Relaxed structures from a DFT study of Sn on Si's site at the Frank partial of interstitial type in Si (Fd-3m)

They can include metastable forms and reference structures, such as a clean host or a free molecule. Learned potentials proposed many of the starting structures, and made any amorphous part.

The defect in the dipole's cell (Si623Sn, charge -2), relaxed in r2SCAN:
624
Lattice="20.0514 -20.3168 -0.0005 20.2121 20.3168 -0.0013 0 0 15.3992" pbc="T T T"
Si 25.351 -12.393 0.02
Si 18.631 -9.755 0.017
Si 14.102 -9.139 0.002
Si 20.881 -9.015 0.039
Si 14.129 -6.75 0.042
Si 25.561 6.77 0.041
Si 18.808 9.023 0.038
Si 25.596 9.163 0.002
Si 21.059 9.768 0.017
Si 14.342 12.404 0.02
Si 25.367 -10.05 0.059
Si 27.653 -9.521 0.103
Si 27.652 -7.141 0.12
Si 20.906 -6.666 0.079
Si 29.919 -6.563 0.132
Si 23.184 -5.987 0.1
Si 16.361 -5.885 0.067
Si 23.222 -3.618 0.141
Si 16.381 -3.507 0.118
Si 11.806 -2.8 0.119
Si 18.656 -2.733 0.129
Si 21.033 2.748 0.128
Sn 27.926 2.761 0.112
Si 23.308 3.524 0.117
Si 16.451 3.611 0.14
Si 23.329 5.903 0.066
Si 16.498 5.986 0.1
Si 9.775 6.564 0.132
Si 18.777 6.672 0.078
Si 12.04 7.147 0.12
Si 12.04 9.528 0.103
Si 14.325 10.061 0.059
Si 29.939 -4.17 0.178
Si 25.503 -2.924 0.169
Si 18.708 -0.362 0.193
Si 20.981 0.376 0.193
Si 14.166 2.903 0.168
Si 9.756 4.168 0.177
Si 25.482 -0.519 0.288
Si 14.178 0.484 0.281
Si 11.921 -0.288 0.425
Si 27.763 0.104 0.451
Si 8.306 -1.34 1.471
Si 31.374 1.36 1.47
Si 6.019 -1.138 1.596
Si 33.664 1.154 1.6
Si 19.744 -19.145 1.748
Si 35.844 -1.94 1.736
Si 33.734 -1.108 1.654
Si 5.956 1.124 1.653
Si 3.846 1.955 1.737
Si 37.809 1.985 1.73
Si 22.093 18.347 1.729
Si 19.946 19.16 1.747
Si 17.552 -15.988 1.834
Si 6.408 -4.775 1.838
Si 8.523 -3.636 1.841
Si 33.318 4.797 1.85
Si 22.145 16.005 1.833
Si 24.114 -16.061 1.867
Si 19.748 -15.201 1.852
Si 26.438 -13.251 1.944
Si 13.06 -13.191 1.869
Si 19.74 -12.869 1.896
Si 15.244 -12.217 1.888
Si 21.977 -12.145 1.919
Si 15.253 -9.858 1.926
Si 10.797 -9.56 1.891
Si 17.484 -9.011 1.947
Si 10.869 -7.188 1.887
Si 33.334 -4.728 1.897
Si 35.63 -4.241 1.867
Si 31.212 3.662 1.852
Si 6.359 4.74 1.897
Si 28.824 7.211 1.887
Si 22.209 9.027 1.945
Si 28.893 9.583 1.891
Si 24.44 9.879 1.924
Si 17.716 12.157 1.918
Si 24.454 12.238 1.885
Si 19.953 12.883 1.896
Si 26.64 13.214 1.864
Si 13.255 13.262 1.944
Si 19.948 15.215 1.852
Si 28.738 -10.439 2.032
Si 21.998 -9.81 1.961
Si 24.276 -9.187 1.986
Si 31.003 -7.495 2.042
Si 24.298 -6.826 2.023
Si 17.507 -6.649 1.988
Si 26.58 -6.213 2.049
Si 12.974 -6.009 1.971
Si 19.769 -5.882 2.008
Si 12.976 -3.579 2.035
Si 19.88 3.531 2.049
Si 19.919 5.895 2.007
Si 26.704 6.049 1.987
Si 13.108 6.213 2.048
Si 22.182 6.664 1.988
Si 15.389 6.832 2.022
Si 8.691 7.499 2.042
Si 15.415 9.195 1.985
Si 17.692 9.822 1.96
Si 10.955 10.444 2.032
Si 26.614 -3.81 2.087
Si 19.804 -3.518 2.051
Si 22.09 -2.794 2.069
Si 15.229 -2.722 2.051
Si 22.115 -0.418 2.127
Si 17.57 0.429 2.126
Si 24.427 2.737 2.072
Si 17.594 2.804 2.068
Si 10.792 3.16 2.136
Si 13.07 3.807 2.083
Si 28.901 -3.191 2.154
Si 15.308 -0.329 2.179
Si 24.378 0.339 2.185
Si 26.642 3.637 2.154
Si 10.881 0.723 2.425
Si 28.818 -0.778 2.462
Si 8.831 -0.067 3.333
Si 30.861 0.076 3.33
Si 5.043 -1.932 3.543
Si 34.647 1.949 3.545
Si 32.537 -1.585 3.575
Si 2.889 -1.161 3.644
Si 36.801 1.176 3.644
Si 7.156 1.596 3.573
Si 20.759 -18.342 3.677
Si 36.845 -1.139 3.661
Si 2.846 1.153 3.661
Si 18.932 18.357 3.677
Si 20.826 -15.999 3.773
Si 23.043 -15.263 3.795
Si 16.466 -15.218 3.77
Si 16.412 -12.895 3.809
Si 23.07 -12.949 3.84
Si 18.628 -12.094 3.826
Si 11.943 -10.219 3.817
Si 9.719 -6.535 3.802
Si 5.202 -4.223 3.754
Si 9.748 -4.15 3.789
Si 32.249 -3.872 3.819
Si 7.444 3.882 3.817
Si 29.944 4.173 3.781
Si 34.513 4.24 3.763
Si 29.976 6.558 3.801
Si 32.097 7.736 3.795
Si 27.748 10.244 3.817
Si 21.067 12.11 3.825
Si 27.81 12.605 3.795
Si 23.284 12.914 3.806
Si 16.622 12.962 3.84
Si 23.243 15.237 3.764
Si 16.651 15.276 3.795
Si 18.869 16.013 3.772
Si 25.351 -12.393 3.87
Si 25.367 -10.051 3.909
Si 18.633 -9.752 3.868
Si 14.096 -9.145 3.853
Si 20.885 -9.01 3.889
Si 14.127 -6.753 3.893
Si 20.912 -6.659 3.929
Si 16.359 -5.887 3.917
Si 23.327 5.903 3.918
Si 16.497 5.986 3.95
Si 18.777 6.672 3.928
Si 25.554 6.792 3.902
Si 18.807 9.024 3.888
Si 25.591 9.178 3.859
Si 21.059 9.769 3.867
Si 14.325 10.061 3.908
Si 14.342 12.404 3.87
Si 27.653 -9.523 3.954
Si 27.652 -7.142 3.971
Si 29.92 -6.57 3.988
Si 23.192 -5.976 3.951
Si 29.94 -4.181 4.039
Si 23.235 -3.601 3.991
Si 16.38 -3.508 3.969
Si 25.521 -2.897 4.02
Si 11.806 -2.799 3.97
Si 18.654 -2.734 3.98
Si 18.706 -0.364 4.044
Si 20.976 0.375 4.045
Si 21.015 2.747 3.987
Si 27.881 2.816 4
Si 14.166 2.903 4.018
Si 23.282 3.522 3.982
Si 16.451 3.611 3.99
Si 9.756 4.168 4.026
Si 9.775 6.564 3.982
Si 12.04 7.147 3.97
Si 12.04 9.528 3.953
Si 25.508 -0.478 4.135
Si 14.178 0.484 4.131
Si 11.921 -0.287 4.274
Si 27.766 0.292 4.279
Si 8.306 -1.339 5.321
Si 31.381 1.352 5.32
Si 6.019 -1.137 5.446
Si 33.67 1.153 5.447
Si 33.736 -1.11 5.505
Si 5.956 1.124 5.503
Si 19.744 -19.145 5.598
Si 35.846 -1.941 5.587
Si 3.846 1.955 5.587
Si 37.809 1.985 5.579
Si 22.093 18.348 5.579
Si 19.945 19.16 5.597
Si 24.116 -16.062 5.716
Si 17.557 -15.988 5.688
Si 19.752 -15.2 5.704
Si 13.054 -13.196 5.716
Si 19.742 -12.867 5.746
Si 15.24 -12.219 5.736
Si 10.796 -9.56 5.74
Si 10.87 -7.189 5.736
Si 6.408 -4.773 5.689
Si 33.335 -4.728 5.747
Si 35.631 -4.242 5.718
Si 8.523 -3.634 5.691
Si 31.169 3.651 5.682
Si 6.361 4.74 5.746
Si 33.287 4.792 5.684
Si 28.821 7.21 5.734
Si 28.896 9.581 5.739
Si 24.452 12.244 5.738
Si 19.952 12.883 5.745
Si 26.639 13.216 5.715
Si 19.948 15.215 5.701
Si 22.144 16.006 5.682
Si 26.438 -13.251 5.794
Si 21.979 -12.143 5.769
Si 15.251 -9.86 5.774
Si 22.001 -9.808 5.811
Si 24.278 -9.183 5.836
Si 17.483 -9.011 5.796
Si 17.507 -6.649 5.838
Si 12.974 -6.008 5.821
Si 26.716 6.029 5.82
Si 22.18 6.665 5.838
Si 22.207 9.029 5.796
Si 15.414 9.196 5.835
Si 17.691 9.822 5.81
Si 24.435 9.887 5.778
Si 17.715 12.158 5.768
Si 13.255 13.262 5.795
Si 28.739 -10.44 5.882
Si 31.004 -7.497 5.896
Si 24.302 -6.821 5.872
Si 26.583 -6.204 5.899
Si 19.77 -5.881 5.858
Si 26.62 -3.798 5.935
Si 12.976 -3.579 5.885
Si 19.806 -3.518 5.9
Si 22.092 -2.792 5.919
Si 15.228 -2.722 5.901
Si 24.458 2.735 5.901
Si 17.588 2.804 5.921
Si 19.871 3.532 5.905
Si 26.714 3.595 5.9
Si 13.068 3.807 5.933
Si 19.917 5.895 5.858
Si 13.108 6.212 5.897
Si 15.388 6.833 5.871
Si 8.691 7.498 5.892
Si 10.956 10.443 5.884
Si 28.899 -3.153 5.989
Si 22.116 -0.417 5.976
Si 15.307 -0.33 6.029
Si 24.379 0.342 6.031
Si 17.568 0.429 5.976
Si 10.791 3.16 5.986
Si 28.808 -0.713 6.28
Si 10.881 0.723 6.274
Si 8.831 -0.067 7.183
Si 30.859 0.082 7.185
Si 5.044 -1.931 7.393
Si 32.534 -1.582 7.424
Si 7.156 1.596 7.423
Si 34.646 1.948 7.394
Si 20.76 -18.342 7.527
Si 2.888 -1.161 7.495
Si 36.845 -1.138 7.511
Si 2.845 1.153 7.511
Si 36.801 1.177 7.494
Si 18.931 18.357 7.527
Si 20.832 -15.999 7.622
Si 23.048 -15.262 7.645
Si 16.452 -15.22 7.613
Si 9.719 -6.536 7.65
Si 5.201 -4.221 7.604
Si 9.749 -4.151 7.638
Si 29.944 4.169 7.632
Si 34.492 4.239 7.599
Si 29.973 6.556 7.647
Si 32.094 7.734 7.642
Si 27.811 12.603 7.643
Si 23.241 15.242 7.614
Si 16.652 15.276 7.645
Si 18.87 16.013 7.622
Si 16.41 -12.896 7.656
Si 23.072 -12.948 7.69
Si 25.353 -12.392 7.72
Si 18.627 -12.094 7.674
Si 11.943 -10.22 7.665
Si 18.633 -9.753 7.717
Si 14.095 -9.145 7.702
Si 20.885 -9.009 7.738
Si 14.128 -6.754 7.742
Si 32.249 -3.869 7.668
Si 7.444 3.881 7.668
Si 25.561 6.774 7.739
Si 18.805 9.025 7.738
Si 25.595 9.167 7.701
Si 21.056 9.77 7.716
Si 27.748 10.241 7.663
Si 21.066 12.112 7.674
Si 14.342 12.404 7.72
Si 23.28 12.921 7.656
Si 16.623 12.961 7.69
Si 25.368 -10.049 7.758
Si 27.654 -9.52 7.803
Si 27.653 -7.138 7.82
Si 20.913 -6.658 7.779
Si 29.918 -6.556 7.832
Si 23.193 -5.974 7.8
Si 16.359 -5.887 7.766
Si 23.237 -3.599 7.841
Si 16.38 -3.508 7.818
Si 11.806 -2.798 7.819
Si 18.655 -2.734 7.829
Si 21.029 2.747 7.828
Si 27.885 2.815 7.817
Si 23.305 3.521 7.817
Si 16.444 3.612 7.84
Si 23.33 5.902 7.765
Si 16.496 5.987 7.8
Si 9.775 6.563 7.832
Si 18.775 6.674 7.778
Si 12.041 7.145 7.82
Si 12.041 9.525 7.803
Si 14.325 10.06 7.758
Si 29.936 -4.158 7.878
Si 25.523 -2.892 7.869
Si 18.707 -0.363 7.893
Si 20.978 0.376 7.893
Si 14.162 2.903 7.868
Si 9.756 4.167 7.876
Si 25.51 -0.473 7.983
Si 14.177 0.485 7.981
Si 11.921 -0.287 8.124
Si 27.767 0.301 8.127
Si 8.306 -1.339 9.171
Si 31.384 1.357 9.172
Si 6.019 -1.137 9.296
Si 33.671 1.153 9.298
Si 19.744 -19.145 9.448
Si 35.843 -1.94 9.436
Si 33.733 -1.109 9.355
Si 5.956 1.124 9.353
Si 3.846 1.955 9.437
Si 37.809 1.985 9.429
Si 22.093 18.348 9.43
Si 19.946 19.16 9.447
Si 17.559 -15.988 9.527
Si 19.753 -15.199 9.548
Si 6.408 -4.773 9.537
Si 8.523 -3.634 9.539
Si 31.171 3.655 9.534
Si 33.289 4.794 9.533
Si 22.144 16.006 9.534
Si 24.116 -16.062 9.567
Si 26.438 -13.251 9.644
Si 13.055 -13.194 9.563
Si 19.743 -12.867 9.594
Si 15.24 -12.219 9.584
Si 21.979 -12.143 9.617
Si 15.252 -9.859 9.623
Si 10.796 -9.559 9.587
Si 17.484 -9.011 9.645
Si 10.87 -7.189 9.584
Si 33.335 -4.728 9.596
Si 35.631 -4.242 9.567
Si 6.361 4.74 9.597
Si 28.821 7.211 9.58
Si 22.207 9.029 9.643
Si 28.896 9.582 9.586
Si 24.435 9.887 9.616
Si 17.715 12.158 9.618
Si 24.452 12.244 9.581
Si 19.952 12.883 9.596
Si 26.639 13.216 9.562
Si 13.255 13.263 9.644
Si 19.948 15.215 9.552
Si 28.739 -10.439 9.731
Si 22.001 -9.807 9.66
Si 24.279 -9.183 9.685
Si 31.004 -7.495 9.738
Si 24.302 -6.82 9.721
Si 17.508 -6.649 9.687
Si 26.584 -6.203 9.748
Si 12.974 -6.008 9.669
Si 19.771 -5.881 9.707
Si 12.976 -3.579 9.733
Si 19.806 -3.517 9.749
Si 15.228 -2.722 9.75
Si 24.458 2.736 9.747
Si 19.871 3.531 9.743
Si 26.714 3.596 9.713
Si 19.917 5.895 9.705
Si 26.716 6.03 9.666
Si 13.108 6.212 9.748
Si 22.18 6.665 9.684
Si 15.389 6.833 9.722
Si 8.691 7.499 9.741
Si 15.414 9.196 9.686
Si 17.691 9.822 9.661
Si 10.956 10.444 9.73
Si 26.621 -3.796 9.784
Si 28.9 -3.15 9.838
Si 22.093 -2.792 9.768
Si 22.116 -0.416 9.825
Si 17.569 0.429 9.825
Si 17.588 2.804 9.765
Si 10.791 3.16 9.837
Si 13.068 3.807 9.784
Si 15.307 -0.329 9.878
Si 24.379 0.343 9.879
Si 28.808 -0.71 10.129
Si 10.881 0.723 10.125
Si 8.831 -0.068 11.033
Si 30.858 0.087 11.036
Si 5.043 -1.932 11.243
Si 34.647 1.949 11.245
Si 32.531 -1.581 11.275
Si 2.889 -1.161 11.345
Si 36.802 1.176 11.344
Si 7.157 1.596 11.273
Si 20.759 -18.342 11.377
Si 36.845 -1.139 11.36
Si 2.845 1.153 11.361
Si 34.517 4.243 11.435
Si 18.931 18.357 11.377
Si 20.826 -15.999 11.471
Si 23.043 -15.262 11.494
Si 16.469 -15.217 11.456
Si 16.414 -12.894 11.503
Si 23.07 -12.948 11.54
Si 18.629 -12.093 11.523
Si 11.943 -10.217 11.513
Si 9.719 -6.535 11.498
Si 5.202 -4.223 11.453
Si 9.748 -4.15 11.487
Si 32.25 -3.87 11.517
Si 7.444 3.882 11.518
Si 29.946 4.175 11.481
Si 29.976 6.561 11.493
Si 32.097 7.738 11.49
Si 25.59 9.18 11.541
Si 27.747 10.245 11.509
Si 21.067 12.11 11.524
Si 27.809 12.606 11.491
Si 23.284 12.914 11.506
Si 16.622 12.962 11.54
Si 23.244 15.237 11.464
Si 16.651 15.276 11.495
Si 18.869 16.013 11.472
Si 25.351 -12.393 11.569
Si 25.367 -10.05 11.608
Si 18.634 -9.752 11.566
Si 14.096 -9.144 11.55
Si 20.885 -9.009 11.588
Si 14.128 -6.753 11.59
Si 20.913 -6.658 11.628
Si 23.193 -5.975 11.65
Si 16.36 -5.886 11.615
Si 27.881 2.818 11.632
Si 23.326 5.904 11.612
Si 16.498 5.986 11.649
Si 18.777 6.672 11.628
Si 25.552 6.794 11.575
Si 18.808 9.024 11.588
Si 21.059 9.769 11.566
Si 14.325 10.061 11.608
Si 14.342 12.404 11.57
Si 27.653 -9.522 11.652
Si 27.652 -7.141 11.668
Si 29.919 -6.565 11.677
Si 29.939 -4.174 11.719
Si 23.237 -3.6 11.69
Si 16.38 -3.508 11.667
Si 25.523 -2.895 11.718
Si 11.806 -2.798 11.668
Si 18.654 -2.734 11.678
Si 18.707 -0.364 11.743
Si 20.978 0.375 11.742
Si 21.015 2.747 11.669
Si 14.166 2.903 11.718
Si 23.282 3.522 11.653
Si 16.451 3.611 11.69
Si 9.756 4.168 11.727
Si 9.775 6.564 11.682
Si 12.04 7.147 11.669
Si 12.04 9.528 11.652
Si 25.508 -0.476 11.83
Si 14.178 0.485 11.831
Si 11.921 -0.287 11.974
Si 27.762 0.297 11.979
Si 8.306 -1.34 13.021
Si 31.382 1.362 13.025
Si 6.019 -1.138 13.146
Si 33.67 1.154 13.148
Si 33.733 -1.109 13.204
Si 5.956 1.124 13.203
Si 19.744 -19.145 13.298
Si 35.844 -1.94 13.286
Si 3.846 1.955 13.286
Si 37.808 1.985 13.28
Si 22.093 18.348 13.279
Si 19.946 19.16 13.297
Si 24.114 -16.061 13.417
Si 17.553 -15.988 13.382
Si 19.749 -15.2 13.401
Si 13.063 -13.187 13.409
Si 19.74 -12.868 13.445
Si 15.246 -12.215 13.433
Si 10.797 -9.559 13.437
Si 10.869 -7.187 13.433
Si 6.408 -4.775 13.388
Si 33.334 -4.727 13.447
Si 35.63 -4.242 13.417
Si 8.523 -3.636 13.39
Si 31.224 3.672 13.353
Si 6.359 4.74 13.446
Si 33.325 4.804 13.365
Si 28.824 7.216 13.426
Si 28.893 9.586 13.433
Si 24.454 12.238 13.435
Si 19.953 12.883 13.445
Si 26.64 13.214 13.414
Si 19.948 15.215 13.402
Si 22.145 16.005 13.383
Si 26.438 -13.251 13.493
Si 21.977 -12.144 13.467
Si 15.254 -9.856 13.472
Si 21.999 -9.809 13.51
Si 24.277 -9.186 13.534
Si 17.485 -9.01 13.494
Si 17.508 -6.648 13.536
Si 12.974 -6.008 13.519
Si 26.642 3.646 13.457
Si 26.703 6.057 13.496
Si 22.181 6.664 13.535
Si 22.209 9.027 13.494
Si 15.415 9.195 13.535
Si 17.692 9.822 13.51
Si 24.44 9.878 13.472
Si 17.716 12.157 13.468
Si 13.255 13.263 13.494
Si 28.739 -10.439 13.581
Si 31.003 -7.494 13.59
Si 24.3 -6.824 13.571
Si 26.582 -6.208 13.596
Si 19.77 -5.881 13.556
Si 26.621 -3.804 13.632
Si 12.976 -3.579 13.583
Si 19.805 -3.518 13.598
Si 22.091 -2.794 13.617
Si 15.229 -2.722 13.6
Si 24.429 2.737 13.577
Si 17.594 2.804 13.618
Si 19.88 3.531 13.598
Si 13.07 3.807 13.633
Si 19.919 5.895 13.556
Si 13.108 6.213 13.597
Si 15.389 6.832 13.571
Si 8.691 7.499 13.591
Si 10.955 10.445 13.581
Si 28.91 -3.178 13.675
Si 22.118 -0.416 13.675
Si 15.308 -0.329 13.728
Si 24.383 0.339 13.728
Si 17.57 0.429 13.675
Si 10.792 3.16 13.686
Si 28.821 -0.758 13.96
Si 10.881 0.723 13.974
Si 8.831 -0.068 14.883
Si 30.851 0.083 14.882
Si 5.043 -1.932 15.093
Si 32.531 -1.579 15.124
Si 7.156 1.596 15.123
Si 34.644 1.948 15.097
Si 20.759 -18.342 15.227
Si 2.889 -1.161 15.194
Si 36.845 -1.138 15.21
Si 2.845 1.153 15.211
Si 36.8 1.177 15.194
Si 18.931 18.357 15.226
Si 20.826 -15.999 15.322
Si 23.043 -15.262 15.344
Si 16.456 -15.22 15.313
Si 9.719 -6.537 15.35
Si 5.202 -4.222 15.303
Si 9.748 -4.151 15.338
Si 34.5 4.241 15.299
Si 30.1 4.259 15.318
Si 29.999 6.61 15.345
Si 32.118 7.758 15.341
Si 27.81 12.602 15.343
Si 23.243 15.237 15.313
Si 16.651 15.276 15.345
Si 18.869 16.013 15.322
Si 16.409 -12.896 15.356
Si 23.07 -12.948 15.39
Si 18.626 -12.096 15.374
Si 11.95 -10.204 15.364
Si 32.249 -3.868 15.368
Si 7.443 3.882 15.368
Si 27.749 10.239 15.363
Si 21.068 12.11 15.374
Si 23.284 12.914 15.356
Si 16.623 12.962 15.39
